Relaxed structures: P4/mmm TiAlN2(001) [rock salt (100)] on P6/mmm La10Si8O3(10-10)

12 cells of TiAlN2(001) on 2 of La10Si8O3(10-10), with [130] along [0001]; the film is strained by +4.2% and −4.5% in the plane and +0.7% along its normal. The learned potential PET-MAD placed the film on the substrate, for up to three pairs of terminations. DFT then relaxed up to 6 Å on each side of the interface, with the rest of the substrate held and the rest of the film rigid, and the same atoms of each slab alone.

The interface (36 Al, 40 La, 72 N, 12 O, 32 Si and 36 Ti atoms), relaxed in r2SCAN+rVV10:
228
Lattice="-9.3251 0 0 -4.6626 -10.943 0 0 0 44.8" pbc="T T F"
La -6.994 -5.47 7.288
La -2.331 -5.47 7.288
Si -11.659 -8.663 7.407
Si -6.997 -8.663 7.407
Si -6.995 -2.291 7.401
Si -2.332 -2.291 7.401
La -4.663 0 7.513
La -0.001 0 7.513
O -9.331 -5.475 7.865
O -4.669 -5.475 7.865
La -9.323 -7.464 9.335
La -4.661 -7.464 9.335
La -9.326 -3.477 9.341
La -4.663 -3.477 9.341
Si -11.656 -9.761 9.463
Si -6.993 -9.761 9.463
Si -6.995 -1.194 9.456
Si -2.333 -1.194 9.456
Si -6.999 -5.472 10.538
Si -2.336 -5.472 10.538
La -4.664 -0.001 11.391
La -0.001 -0.001 11.391
La -11.656 -8.207 12.148
O -9.325 -8.207 12.148
La -6.994 -8.207 12.148
O -4.663 -8.207 12.148
O -9.325 -2.736 12.148
La -6.994 -2.736 12.148
O -4.663 -2.736 12.148
La -2.331 -2.736 12.148
La -9.325 -5.471 12.905
La -4.663 -5.471 12.905
Si -6.994 0 13.727
Si -2.331 0 13.727
Si -11.656 -6.662 14.825
Si -6.994 -6.662 14.825
Si -6.994 -4.281 14.825
Si -2.331 -4.281 14.825
La -9.325 -8.92 14.896
La -4.663 -8.92 14.896
La -9.325 -2.023 14.896
La -4.663 -2.023 14.896
Si -11.656 -7.852 16.887
Si -6.994 -7.852 16.887
La -9.325 -5.471 16.887
La -4.663 -5.471 16.887
Si -6.994 -3.091 16.887
Si -2.331 -3.091 16.887
La -6.994 0 16.887
O -4.663 0 16.887
La -2.331 0 16.887
O 0 0 16.887
La -9.325 -8.92 18.877
La -4.663 -8.92 18.877
Si -11.656 -6.662 18.948
Si -6.994 -6.662 18.948
Si -6.994 -4.281 18.948
Si -2.331 -4.281 18.948
La -9.325 -2.023 18.877
La -4.663 -2.023 18.877
Si -6.953 -10.881 20.067
Si -7.037 -0.066 20.066
La -9.348 -5.505 20.857
La -4.642 -5.442 20.857
O -9.334 -8.097 21.527
O -4.657 -2.849 21.531
La -11.7 -8.291 21.567
La -2.292 -2.657 21.57
La -6.976 -8.189 21.701
O -4.672 -7.865 21.749
La -7.015 -2.758 21.696
O -9.319 -3.077 21.759
La -4.668 -0.005 22.516
La -0.005 -0.006 22.709
Si -2.332 -5.474 23.207
Si -6.996 -5.475 23.536
La -9.439 -7.597 24.171
La -4.563 -3.356 24.172
Si -11.692 -9.684 24.317
La -4.516 -7.226 24.324
La -9.464 -3.724 24.318
Si -2.308 -1.269 24.32
Si -7.112 -9.778 24.385
Si -6.891 -1.176 24.387
Ti -6.089 -10.528 26.662
Ti -7.936 -0.432 26.661
Ti -8.695 -9.592 26.792
Ti -11.46 -8.7 26.785
Ti -7.599 -6.819 26.806
Ti -6.428 -4.14 26.804
Ti -2.562 -2.257 26.787
Ti -5.331 -1.366 26.793
N -9.537 -7.765 26.877
N -2.962 -6.877 26.95
Ti -10.348 -5.933 26.89
Ti -3.681 -5.024 26.898
N -4.49 -3.193 26.877
N -5.652 -5.988 26.993
N -8.376 -4.971 26.991
N -1.742 -4.081 26.956
N -10.69 -10.498 27.093
N -4.133 -9.601 27.051
N -9.893 -1.359 27.053
N -3.337 -0.461 27.092
N -6.792 -8.665 27.159
Ti -4.952 -7.84 27.184
Ti -9.079 -3.122 27.185
N -7.236 -2.295 27.157
Al -9.556 -7.776 28.946
Al -4.472 -3.182 28.947
Al -10.704 -10.485 29.006
Al -4.119 -9.65 29.032
Al -12.238 -6.858 29.002
N -7.622 -6.843 29.046
N -10.323 -5.95 29.034
Al -5.666 -5.914 29.028
Al -8.363 -5.045 29.027
N -3.706 -5.009 29.035
N -6.407 -4.116 29.046
Al -1.79 -4.102 29.004
Al -0.583 -1.308 29.034
Al -3.323 -0.474 29.006
N -6.046 -10.499 29.107
N -8.77 -9.563 29.064
Al -6.914 -8.733 29.064
N -11.458 -8.648 29.066
N -4.829 -7.73 29.131
N -9.197 -3.229 29.131
N -2.57 -2.31 29.067
Al -7.115 -2.227 29.063
N -5.258 -1.396 29.065
N -7.982 -0.46 29.107
Ti -10.327 -5.943 31.147
Ti -3.702 -5.017 31.147
N -10.703 -10.495 31.187
Ti -6.052 -10.502 31.175
Ti -8.772 -9.58 31.166
N -4.099 -9.583 31.195
Ti -11.476 -8.664 31.15
N -6.826 -8.672 31.181
N -9.541 -7.758 31.206
Ti -4.87 -7.755 31.163
Ti -7.603 -6.845 31.153
N -2.93 -6.843 31.191
N -5.655 -5.934 31.182
N -8.373 -5.026 31.182
Ti -6.425 -4.114 31.153
N -1.773 -4.117 31.191
Ti -9.158 -3.205 31.163
N -4.488 -3.201 31.205
N -7.202 -2.287 31.182
Ti -2.552 -2.295 31.151
Ti -5.256 -1.379 31.166
N -0.604 -1.376 31.195
Ti -7.976 -0.457 31.175
N -3.325 -0.464 31.187
Al -10.705 -10.495 33.27
N -6.043 -10.495 33.27
N -8.763 -9.583 33.27
Al -4.1 -9.583 33.27
N -11.482 -8.671 33.27
Al -6.82 -8.671 33.27
Al -9.54 -7.759 33.27
N -4.877 -7.759 33.27
N -7.597 -6.847 33.27
Al -2.934 -6.847 33.27
N -10.317 -5.936 33.27
Al -5.654 -5.936 33.27
Al -8.374 -5.024 33.27
N -3.712 -5.024 33.27
N -6.431 -4.112 33.27
Al -1.769 -4.112 33.27
N -9.151 -3.2 33.27
Al -4.489 -3.2 33.27
Al -7.208 -2.288 33.27
N -2.546 -2.288 33.27
N -5.266 -1.376 33.27
Al -0.603 -1.376 33.27
N -7.986 -0.464 33.27
Al -3.323 -0.464 33.27
N -10.705 -10.496 35.357
Ti -6.043 -10.495 35.361
Ti -8.762 -9.583 35.361
N -4.1 -9.584 35.357
Ti -11.482 -8.671 35.361
N -6.82 -8.672 35.357
N -9.539 -7.76 35.357
Ti -4.877 -7.76 35.361
Ti -7.597 -6.848 35.361
N -2.934 -6.848 35.357
Ti -10.317 -5.936 35.361
N -5.654 -5.936 35.357
N -8.374 -5.024 35.357
Ti -3.711 -5.024 35.361
Ti -6.431 -4.112 35.361
N -1.769 -4.112 35.357
Ti -9.151 -3.2 35.361
N -4.488 -3.2 35.357
N -7.208 -2.288 35.357
Ti -2.546 -2.288 35.361
Ti -5.266 -1.376 35.361
N -0.603 -1.377 35.357
Ti -7.985 -0.464 35.361
N -3.323 -0.465 35.357
Al -10.704 -10.491 37.441
Al -4.098 -9.579 37.441
Al -6.818 -8.667 37.441
Al -9.538 -7.755 37.441
Al -2.933 -6.843 37.441
Al -5.652 -5.931 37.441
Al -8.372 -5.02 37.441
Al -1.767 -4.108 37.441
Al -4.487 -3.196 37.441
Al -7.207 -2.284 37.441
Al -0.601 -1.372 37.441
Al -3.321 -0.46 37.441
N -6.05 -10.496 37.529
N -8.77 -9.584 37.529
N -11.49 -8.672 37.529
N -4.885 -7.76 37.529
N -7.604 -6.848 37.529
N -10.324 -5.936 37.529
N -3.719 -5.024 37.529
N -6.439 -4.112 37.529
N -9.159 -3.2 37.529
N -2.553 -2.288 37.529
N -5.273 -1.377 37.529
N -7.993 -0.465 37.529

The strained slab of P4/mmm TiAlN2(001) [rock salt (100)] alone (36 Al, 72 N and 36 Ti atoms), relaxed in r2SCAN+rVV10:
144
Lattice="-9.3251 0 0 -4.6626 -10.943 0 0 0 24" pbc="T T F"
N -10.709 -10.498 6.706
N -4.104 -9.586 6.706
N -6.824 -8.674 6.706
N -9.543 -7.762 6.706
N -2.938 -6.85 6.706
N -5.658 -5.938 6.706
N -8.378 -5.026 6.706
N -1.772 -4.114 6.706
N -4.492 -3.203 6.706
N -7.212 -2.291 6.706
N -0.607 -1.379 6.706
N -3.327 -0.467 6.706
Ti -6.047 -10.498 6.758
Ti -8.767 -9.586 6.758
Ti -11.486 -8.674 6.758
Ti -4.881 -7.762 6.758
Ti -7.601 -6.85 6.758
Ti -10.321 -5.938 6.758
Ti -3.715 -5.026 6.758
Ti -6.435 -4.114 6.758
Ti -9.155 -3.202 6.758
Ti -2.55 -2.291 6.758
Ti -5.27 -1.379 6.758
Ti -7.989 -0.467 6.758
Al -10.709 -10.498 8.798
N -6.047 -10.498 8.786
N -8.767 -9.586 8.786
Al -4.103 -9.585 8.798
N -11.486 -8.674 8.786
Al -6.823 -8.674 8.798
Al -9.543 -7.762 8.798
N -4.881 -7.762 8.786
N -7.601 -6.85 8.786
Al -2.938 -6.85 8.798
N -10.321 -5.938 8.786
Al -5.657 -5.938 8.798
Al -8.377 -5.026 8.798
N -3.715 -5.027 8.786
N -6.435 -4.114 8.786
Al -1.772 -4.114 8.798
N -9.155 -3.203 8.786
Al -4.492 -3.202 8.798
Al -7.212 -2.29 8.798
N -2.55 -2.291 8.786
N -5.269 -1.379 8.786
Al -0.606 -1.378 8.798
N -7.989 -0.467 8.786
Al -3.326 -0.466 8.798
N -10.709 -10.498 10.886
Ti -6.046 -10.498 10.891
Ti -8.766 -9.586 10.891
N -4.104 -9.586 10.886
Ti -11.486 -8.674 10.891
N -6.824 -8.674 10.886
N -9.543 -7.762 10.886
Ti -4.881 -7.762 10.891
Ti -7.601 -6.85 10.891
N -2.938 -6.85 10.886
Ti -10.321 -5.938 10.891
N -5.658 -5.938 10.886
N -8.378 -5.026 10.886
Ti -3.715 -5.026 10.891
Ti -6.435 -4.114 10.891
N -1.772 -4.114 10.886
Ti -9.155 -3.203 10.891
N -4.492 -3.203 10.886
N -7.212 -2.291 10.886
Ti -2.55 -2.291 10.891
Ti -5.27 -1.379 10.891
N -0.607 -1.379 10.886
Ti -7.989 -0.467 10.891
N -3.327 -0.467 10.886
Al -10.709 -10.498 12.99
N -6.046 -10.498 12.99
N -8.766 -9.586 12.99
Al -4.104 -9.586 12.99
N -11.486 -8.674 12.99
Al -6.823 -8.674 12.99
Al -9.543 -7.762 12.99
N -4.881 -7.762 12.99
N -7.601 -6.85 12.99
Al -2.938 -6.85 12.99
N -10.32 -5.938 12.99
Al -5.658 -5.938 12.99
Al -8.378 -5.026 12.99
N -3.715 -5.026 12.99
N -6.435 -4.114 12.99
Al -1.772 -4.114 12.99
N -9.155 -3.203 12.99
Al -4.492 -3.203 12.99
Al -7.212 -2.291 12.99
N -2.55 -2.291 12.99
N -5.269 -1.379 12.99
Al -0.607 -1.379 12.99
N -7.989 -0.467 12.99
Al -3.327 -0.467 12.99
N -10.709 -10.498 15.076
Ti -6.046 -10.498 15.08
Ti -8.766 -9.586 15.08
N -4.103 -9.586 15.076
Ti -11.486 -8.674 15.08
N -6.823 -8.675 15.076
N -9.543 -7.763 15.076
Ti -4.881 -7.762 15.08
Ti -7.6 -6.85 15.08
N -2.938 -6.851 15.076
Ti -10.32 -5.938 15.08
N -5.658 -5.939 15.076
N -8.377 -5.027 15.076
Ti -3.715 -5.027 15.08
Ti -6.435 -4.115 15.08
N -1.772 -4.115 15.076
Ti -9.155 -3.203 15.08
N -4.492 -3.203 15.076
N -7.212 -2.291 15.076
Ti -2.549 -2.291 15.08
Ti -5.269 -1.379 15.08
N -0.607 -1.379 15.076
Ti -7.989 -0.467 15.08
N -3.326 -0.467 15.076
Al -10.707 -10.494 17.161
N -6.054 -10.498 17.248
N -8.774 -9.586 17.248
Al -4.102 -9.582 17.161
N -11.494 -8.675 17.248
Al -6.822 -8.67 17.161
Al -9.542 -7.758 17.161
N -4.888 -7.763 17.248
N -7.608 -6.851 17.248
Al -2.936 -6.846 17.161
N -10.328 -5.939 17.248
Al -5.656 -5.934 17.161
Al -8.376 -5.022 17.161
N -3.723 -5.027 17.248
N -6.442 -4.115 17.248
Al -1.771 -4.11 17.161
N -9.162 -3.203 17.248
Al -4.49 -3.199 17.161
Al -7.21 -2.287 17.161
N -2.557 -2.291 17.248
N -5.277 -1.379 17.248
Al -0.605 -1.375 17.161
N -7.997 -0.467 17.248
Al -3.325 -0.463 17.161

The interface (36 Al, 40 La, 72 N, 12 O, 32 Si and 36 Ti atoms), relaxed in r2SCAN+rVV10:
228
Lattice="-9.3251 0 0 -4.6626 -10.943 0 0 0 43.2" pbc="T T F"
Si -11.664 -9.769 6.54
Si -7.001 -9.769 6.54
Si -6.998 -1.203 6.521
Si -2.336 -1.203 6.521
La -9.328 -7.54 6.591
La -4.665 -7.54 6.591
La -9.319 -3.412 6.577
La -4.656 -3.412 6.577
Si -7.005 -5.483 7.431
Si -2.343 -5.483 7.431
La -4.666 -0.01 8.213
La -0.004 -0.01 8.213
O -9.329 -7.974 8.932
O -4.667 -7.974 8.932
O -9.325 -2.968 8.918
O -4.663 -2.968 8.918
La -11.663 -8.268 9.213
La -7.001 -8.268 9.213
La -6.996 -2.682 9.209
La -2.333 -2.682 9.209
La -9.327 -5.472 9.891
La -4.664 -5.472 9.891
Si -7.002 -0.004 10.765
Si -2.339 -0.004 10.765
La -9.325 -8.92 11.928
La -4.663 -8.92 11.928
Si -11.656 -6.662 11.857
Si -6.994 -6.662 11.857
Si -6.994 -4.281 11.857
Si -2.331 -4.281 11.857
La -9.325 -2.023 11.928
La -4.663 -2.023 11.928
Si -11.656 -7.852 13.919
Si -6.994 -7.852 13.919
La -9.325 -5.471 13.919
La -4.663 -5.471 13.919
Si -6.994 -3.091 13.919
Si -2.331 -3.091 13.919
La -6.994 0 13.919
O -4.663 0 13.919
La -2.331 0 13.919
O 0 0 13.919
La -9.325 -8.92 15.91
La -4.663 -8.92 15.91
La -9.325 -2.023 15.91
La -4.663 -2.023 15.91
Si -11.656 -6.662 15.981
Si -6.994 -6.662 15.981
Si -6.994 -4.281 15.981
Si -2.331 -4.281 15.981
Si -6.994 0 17.078
Si -2.331 0 17.078
La -9.325 -5.471 17.9
La -4.663 -5.471 17.9
La -11.656 -8.207 18.657
O -9.325 -8.207 18.657
La -6.994 -8.207 18.657
O -4.663 -8.207 18.657
O -9.325 -2.736 18.657
La -6.994 -2.736 18.657
O -4.663 -2.736 18.657
La -2.331 -2.736 18.657
La -4.656 -0.004 19.414
La -0.001 0 19.404
Si -6.963 -5.476 20.212
Si -2.355 -5.473 20.178
Si -11.617 -9.79 21.319
Si -2.32 -1.163 21.323
Si -7.002 -9.713 21.401
La -9.333 -7.453 21.43
Si -6.987 -1.229 21.412
La -4.635 -7.402 21.47
La -9.291 -3.469 21.473
La -4.681 -3.534 21.518
O -9.327 -5.482 22.759
O -4.651 -5.486 22.96
La -4.664 -10.734 23.254
Si -11.581 -8.585 23.35
La -4.601 -0.16 23.318
Si -2.25 -2.326 23.394
La -2.274 -5.33 23.519
La -7.048 -5.674 23.57
Si -7.152 -2.235 23.627
Si -7.117 -8.813 23.698
Ti -12.01 -9.017 25.826
Ti -6.658 -10.848 25.896
Ti -5.528 -8.165 25.944
Ti -3.07 -2.616 25.878
N -4.614 -9.95 26.048
Ti -5.863 -1.751 26.007
N -8.909 -5.383 26.116
Ti -8.515 -0.861 26.13
N -3.921 -0.812 26.08
Ti -9.279 -9.881 26.233
Ti -8.146 -7.248 26.22
N -3.481 -7.211 26.23
N -6.187 -6.269 26.167
Ti -4.308 -5.398 26.231
N -2.342 -4.494 26.15
Ti -9.694 -3.524 26.152
N -11.249 -10.823 26.28
N -10.077 -8.11 26.318
Ti -10.797 -6.301 26.289
Ti -6.995 -4.409 26.288
N -5.042 -3.549 26.258
N -1.155 -1.715 26.278
N -7.361 -9.05 26.397
N -7.773 -2.639 26.393
Al -4.644 -9.933 28.129
Al -11.266 -10.839 28.218
N -5.407 -8.124 28.247
Al -3.55 -7.281 28.202
Al -6.213 -6.321 28.236
Al -2.307 -4.43 28.206
Al -4.96 -3.485 28.234
Al -1.181 -1.713 28.219
Al -3.865 -0.838 28.17
N -6.585 -10.862 28.27
N -9.311 -9.967 28.294
N -12.038 -9.027 28.296
Al -7.324 -9.046 28.3
Al -10.166 -8.164 28.288
N -8.104 -7.165 28.291
N -10.838 -6.26 28.294
Al -8.91 -5.37 28.278
N -4.258 -5.383 28.263
N -7.007 -4.5 28.313
N -9.736 -3.582 28.261
Al -7.721 -2.599 28.312
N -3.1 -2.639 28.251
N -5.796 -1.715 28.283
N -8.539 -0.782 28.275
Ti -6.586 -10.858 30.37
N -11.256 -10.85 30.402
Ti -9.315 -9.951 30.369
N -4.653 -9.937 30.42
Ti -12.05 -9.033 30.381
N -7.364 -9.028 30.383
N -10.093 -8.12 30.379
Ti -5.413 -8.119 30.375
Ti -8.142 -7.197 30.36
N -3.484 -7.203 30.392
Ti -10.865 -6.286 30.356
N -6.194 -6.296 30.398
N -8.922 -5.377 30.403
Ti -4.257 -5.379 30.351
Ti -6.975 -4.472 30.361
N -2.321 -4.463 30.396
Ti -9.712 -3.56 30.358
N -5.03 -3.551 30.382
N -7.753 -2.635 30.376
Ti -3.088 -2.637 30.376
Ti -5.796 -1.722 30.374
N -1.149 -1.733 30.389
Ti -8.534 -0.803 30.366
N -3.864 -0.821 30.408
Al -11.252 -10.85 32.478
N -6.589 -10.85 32.478
N -9.309 -9.938 32.478
Al -4.646 -9.938 32.478
N -12.029 -9.026 32.478
Al -7.366 -9.026 32.478
Al -10.086 -8.114 32.478
N -5.424 -8.114 32.478
N -8.143 -7.202 32.478
Al -3.481 -7.202 32.478
N -10.863 -6.29 32.478
Al -6.201 -6.29 32.478
Al -8.921 -5.378 32.478
N -4.258 -5.378 32.478
N -6.978 -4.467 32.478
Al -2.315 -4.467 32.478
N -9.698 -3.555 32.478
Al -5.035 -3.555 32.478
Al -7.755 -2.643 32.478
N -3.092 -2.643 32.478
N -5.812 -1.731 32.478
Al -1.15 -1.731 32.478
N -8.532 -0.819 32.478
Al -3.869 -0.819 32.478
N -11.251 -10.851 34.565
Ti -6.589 -10.85 34.569
Ti -9.309 -9.938 34.569
N -4.646 -9.939 34.565
Ti -12.029 -9.026 34.569
N -7.366 -9.027 34.565
N -10.086 -8.115 34.565
Ti -5.423 -8.114 34.569
Ti -8.143 -7.202 34.569
N -3.481 -7.203 34.565
Ti -10.863 -6.291 34.569
N -6.2 -6.291 34.565
N -8.92 -5.379 34.565
Ti -4.258 -5.379 34.569
Ti -6.978 -4.467 34.569
N -2.315 -4.467 34.565
Ti -9.697 -3.555 34.569
N -5.035 -3.555 34.565
N -7.755 -2.643 34.565
Ti -3.092 -2.643 34.569
Ti -5.812 -1.731 34.569
N -1.149 -1.731 34.565
Ti -8.532 -0.819 34.569
N -3.869 -0.819 34.565
Al -11.25 -10.846 36.649
Al -4.645 -9.934 36.649
Al -7.364 -9.022 36.649
Al -10.084 -8.11 36.649
Al -3.479 -7.198 36.649
Al -6.199 -6.286 36.649
Al -8.919 -5.375 36.649
Al -2.313 -4.463 36.649
Al -5.033 -3.551 36.649
Al -7.753 -2.639 36.649
Al -1.148 -1.727 36.649
Al -3.868 -0.815 36.649
N -6.597 -10.851 36.736
N -9.317 -9.939 36.736
N -12.036 -9.027 36.736
N -5.431 -8.115 36.736
N -8.151 -7.203 36.736
N -10.871 -6.291 36.736
N -4.266 -5.379 36.736
N -6.985 -4.467 36.736
N -9.705 -3.555 36.736
N -3.1 -2.643 36.736
N -5.82 -1.731 36.736
N -8.54 -0.819 36.736

The interface (36 Al, 40 La, 72 N, 12 O, 32 Si and 36 Ti atoms), relaxed in r2SCAN+rVV10:
228
Lattice="-9.3251 0 0 -4.6626 -10.943 0 0 0 44.8" pbc="T T F"
La -6.994 -5.47 7.299
La -2.331 -5.47 7.299
Si -11.659 -8.663 7.418
Si -6.997 -8.663 7.418
Si -6.995 -2.291 7.412
Si -2.332 -2.291 7.412
La -4.663 0 7.524
La -0.001 0 7.524
O -9.331 -5.475 7.876
O -4.669 -5.475 7.876
La -9.323 -7.464 9.346
La -4.661 -7.464 9.346
La -9.326 -3.477 9.352
La -4.663 -3.477 9.352
Si -11.656 -9.761 9.474
Si -6.993 -9.761 9.474
Si -6.995 -1.194 9.467
Si -2.333 -1.194 9.467
Si -6.999 -5.472 10.549
Si -2.336 -5.472 10.549
La -4.664 -0.001 11.402
La -0.001 -0.001 11.402
La -11.656 -8.207 12.159
O -9.325 -8.207 12.159
La -6.994 -8.207 12.159
O -4.663 -8.207 12.159
O -9.325 -2.736 12.159
La -6.994 -2.736 12.159
O -4.663 -2.736 12.159
La -2.331 -2.736 12.159
La -9.325 -5.471 12.916
La -4.663 -5.471 12.916
Si -6.994 0 13.739
Si -2.331 0 13.739
Si -11.656 -6.662 14.836
Si -6.994 -6.662 14.836
Si -6.994 -4.281 14.836
Si -2.331 -4.281 14.836
La -9.325 -8.92 14.907
La -4.663 -8.92 14.907
La -9.325 -2.023 14.907
La -4.663 -2.023 14.907
Si -11.656 -7.852 16.898
Si -6.994 -7.852 16.898
La -9.325 -5.471 16.898
La -4.663 -5.471 16.898
Si -6.994 -3.091 16.898
Si -2.331 -3.091 16.898
La -6.994 0 16.898
O -4.663 0 16.898
La -2.331 0 16.898
O 0 0 16.898
La -9.325 -8.92 18.888
La -4.663 -8.92 18.888
La -9.325 -2.023 18.888
La -4.663 -2.023 18.888
Si -11.656 -6.662 18.959
Si -6.994 -6.662 18.959
Si -6.994 -4.281 18.959
Si -2.331 -4.281 18.959
Si -7.037 -10.889 20.113
Si -6.952 -0.062 20.082
La -4.596 -5.483 20.848
La -9.387 -5.459 20.869
O -9.34 -2.679 21.4
La -11.679 -8.268 21.587
La -7.004 -8.041 21.646
O -4.651 -7.922 21.623
O -4.667 -3.05 21.683
La -7.006 -2.897 21.651
La -2.341 -2.779 21.693
O -9.367 -7.964 21.776
La -9.319 -0.11 22.372
La -9.354 -10.899 22.503
Si -2.354 -5.485 23.35
Si -7.108 -5.476 23.701
Si -6.878 -9.634 24.117
Si -6.875 -1.359 24.242
Si -2.307 -1.072 24.194
Si -11.785 -9.854 24.296
La -9.469 -7.399 24.304
La -4.564 -7.613 24.352
La -4.707 -3.474 24.388
La -9.215 -3.272 24.58
Al -8.702 -0.527 25.927
Al -6.461 -9.085 26.531
Al -7.705 -5.475 26.466
Al -2.807 -0.922 26.585
Al -6.439 -2.356 26.865
N -5.026 -10.265 27.031
Al -12.457 -9.399 26.952
N -3.821 -7.607 26.968
N -6.967 -7.215 27.033
N -9.574 -6.186 27.006
N -5.415 -4.187 27.007
N -8.367 -3.679 26.98
N -4.544 -1.569 27.099
Al -9.918 -10.638 27.184
N -8.068 -9.907 27.156
N -10.588 -8.754 27.182
Al -11.372 -6.891 27.226
Al -4.579 -5.899 27.216
N -1.923 -2.553 27.165
N -7.097 -0.443 27.156
N -2.809 -5.096 27.267
Al -10.336 -4.282 27.271
Al -8.791 -7.994 27.358
Al -3.662 -3.349 27.385
Ti -5.186 -10.588 28.97
Ti -8.303 -3.346 28.983
Ti -6.76 -7.006 29.108
Ti -1.645 -2.327 29.139
Ti -7.223 -0.609 29.15
Ti -4.07 -7.888 29.217
N -4.837 -6.057 29.202
Ti -5.693 -4.26 29.195
N -6.417 -2.424 29.184
N -9.893 -10.637 29.289
Ti -7.898 -9.775 29.262
N -12.604 -9.69 29.267
Ti -10.692 -8.816 29.304
N -8.711 -7.923 29.302
N -11.416 -6.967 29.319
Ti -9.419 -6.047 29.287
Ti -2.884 -5.16 29.342
N -10.254 -4.232 29.269
N -3.68 -3.326 29.345
N -9.102 -1.498 29.322
Ti -4.499 -1.518 29.262
N -5.995 -8.818 29.375
N -7.546 -5.174 29.362
N -2.467 -0.599 29.361
Al -12.654 -9.744 31.33
Al -5.986 -8.812 31.332
Al -8.682 -7.891 31.347
Al -4.867 -6.08 31.349
Al -7.529 -5.144 31.336
Al -10.2 -4.19 31.325
N -5.62 -4.25 31.347
Al -3.652 -3.311 31.342
Al -6.427 -2.436 31.329
Al -9.09 -1.498 31.303
Al -2.434 -0.581 31.344
Al -9.902 -10.648 31.352
N -5.201 -10.621 31.378
N -7.948 -9.726 31.383
N -10.658 -8.808 31.381
N -4.048 -7.876 31.352
Al -11.439 -6.983 31.363
N -6.761 -6.981 31.363
N -9.492 -6.067 31.369
N -2.901 -5.159 31.394
N -8.322 -3.327 31.356
N -1.722 -2.428 31.363
N -4.476 -1.521 31.369
N -7.163 -0.6 31.359
N -9.88 -10.628 33.467
Ti -5.217 -10.628 33.467
N -12.6 -9.716 33.467
Ti -7.937 -9.716 33.467
Ti -10.657 -8.804 33.467
N -5.995 -8.804 33.467
N -8.714 -7.892 33.467
Ti -4.052 -7.892 33.467
N -11.434 -6.98 33.467
Ti -6.772 -6.98 33.467
Ti -9.492 -6.068 33.467
N -4.829 -6.068 33.467
N -7.549 -5.156 33.467
Ti -2.886 -5.156 33.467
N -10.268 -4.244 33.467
Ti -5.606 -4.244 33.467
Ti -8.326 -3.332 33.467
N -3.663 -3.332 33.467
N -6.383 -2.42 33.467
Ti -1.72 -2.42 33.467
N -9.103 -1.508 33.467
Ti -4.44 -1.508 33.467
Ti -7.16 -0.597 33.467
N -2.498 -0.597 33.467
Al -9.875 -10.624 35.554
N -5.221 -10.628 35.551
Al -12.595 -9.713 35.554
N -7.941 -9.716 35.551
N -10.66 -8.804 35.551
Al -5.99 -8.801 35.554
Al -8.71 -7.889 35.554
N -4.055 -7.892 35.551
Al -11.429 -6.977 35.554
N -6.775 -6.981 35.551
N -9.495 -6.069 35.551
Al -4.824 -6.065 35.554
Al -7.544 -5.153 35.554
N -2.889 -5.157 35.551
Al -10.264 -4.241 35.554
N -5.609 -4.245 35.551
N -8.329 -3.333 35.551
Al -3.658 -3.329 35.554
Al -6.378 -2.417 35.554
N -1.724 -2.421 35.551
Al -9.098 -1.505 35.554
N -4.444 -1.509 35.551
N -7.163 -0.597 35.551
Al -2.493 -0.593 35.554
N -9.88 -10.626 37.614
Ti -5.218 -10.627 37.566
N -12.6 -9.715 37.614
Ti -7.938 -9.715 37.566
Ti -10.658 -8.803 37.566
N -5.995 -8.803 37.614
N -8.715 -7.891 37.614
Ti -4.052 -7.891 37.566
N -11.435 -6.979 37.614
Ti -6.772 -6.979 37.566
Ti -9.492 -6.067 37.566
N -4.829 -6.067 37.614
N -7.549 -5.155 37.614
Ti -2.887 -5.155 37.566
N -10.269 -4.243 37.614
Ti -5.606 -4.244 37.566
Ti -8.326 -3.332 37.566
N -3.664 -3.331 37.614
N -6.384 -2.419 37.614
Ti -1.721 -2.42 37.566
N -9.103 -1.507 37.614
Ti -4.441 -1.508 37.566
Ti -7.161 -0.596 37.566
N -2.498 -0.595 37.614
